Relaxed point defects in Zr2Ga (P63/mmc)

Each is one defect in a periodic cell, named by the atoms that it adds and removes. Nearby atoms may have rearranged, and its site needn't be the most stable one. Unless it was free, the lattice is the bulk crystal's, which may come from another functional.

One interstitial O atom (Ga6OZr12), relaxed in r2SCAN with the lattice free:
19
Lattice="0.0001 0.0008 5.9602 6.4747 4.9153 -0.0007 -6.4744 4.9156 -0.0006" pbc="T T T"
Zr -2.283 5.155 0.066
Zr 2.282 5.155 0.066
O -0.001 0.854 1.495
Zr -1.749 1.966 1.495
Zr 1.748 1.966 1.495
Ga -4.14 3.354 1.495
Ga 4.138 3.354 1.495
Ga -0.001 4.023 1.495
Zr -0.001 6.736 1.494
Zr -2.283 5.155 2.923
Zr 2.282 5.155 2.923
Zr -0.001 9.323 3.058
Zr -3.893 3.034 4.475
Zr 3.892 3.034 4.475
Zr -0.001 3.41 4.475
Ga -4.557 6.027 4.475
Ga 4.555 6.027 4.475
Ga -0.001 6.555 4.475
Zr 0 9.323 5.891
